Crystal record: Pb3SeO4I2 (Amm2)

Pb3SeO4I2 was built from Pb3TeO4I2 (Amm2; itself a constructed crystal) by replacing Te by Se.

Structure relaxed by r2SCAN in our DFT code. Relaxed separately: the hybrid HSE06 (VASP) and PBEsol (our DFT code).

Computing times, on virtual CPUs of a shared AMD EPYC server
Method | k-points | One run
r2SCAN (our DFT code) | 5×5×5 | 80 s on 1 CPU
PBEsol (our DFT code) | 5×5×5 | 51 s on 1 CPU
r2SCAN+rVV10 (our DFT code) | 5×5×5 | 70 s on 1 CPU
MS-B86bl (VASP) | 5×5×5 | not given
CAM-B3LYP (VASP) | 3×3×3 | not given
HSE06 (VASP) | 3×3×3 | not given
One run is the wall time to compute the 10-atom cell from scratch, at fixed geometry with those k-points, plus any analysis of its bands, orbitals and charges, which differs between methods. Semilocal runs correct the energies, forces and stresses of CAM-B3LYP (VASP) and HSE06 (VASP) for a coarse k-mesh, and a single run's time leaves them out.

A machine-learned potential finds that this structure, once disturbed, distorts and gains at least 48 meV per atom. Spin-orbit coupling is left out of the properties listed below, though the crystal holds I and Pb. The formation energy's elemental references include the I2 molecule. The HSE06 k-mesh is coarse, which can put its gap about 0.05 eV off.

The crystal is orthorhombic (Amm2). Its primitive cell in POSCAR format:
Pb3SeO4I2
1.0
5.6416 0 0
0 2.8356 6.941
0 -2.8356 6.941
O Se I Pb
4 1 2 3
Direct
0.7217 0.3176 0.8772
0.2783 0.8772 0.3176
0.2783 0.3176 0.8772
0.7217 0.8772 0.3176
0.5 0.1433 0.1433
0 0.3447 0.3447
0.5 0.8323 0.8323
0 0.0012 0.0012
0 0.6958 0.6958
0.5 0.4973 0.4973

At 0 K, r2SCAN finds a vibration that is very soft or unstable, though PBEsol finds no imaginary vibration at the zone centre.

Property | Method and value
Band gap (eV) | r2SCAN gives 1.64, HSE06 gives 2.16, PBEsol gives 1.40
Formation energy (eV/atom) | r2SCAN gives −1.021, HSE06 gives −0.893, PBEsol gives −0.979
Volume per atom (Å³) | r2SCAN gives 22.21, HSE06 gives 22.24, PBEsol gives 21.38
Bulk modulus (GPa) | PBEsol gives 46

In r2SCAN the gap is indirect; the valence edge is mainly I p. CAM-B3LYP typically makes a semiconductor's gap 2.5 eV too wide. The hybrid CAM-B3LYP in the program VASP disagrees on the band gap, giving 4.63 eV. The machine-learned potential SevenNet-0 disagrees on the bulk modulus, giving 25 GPa.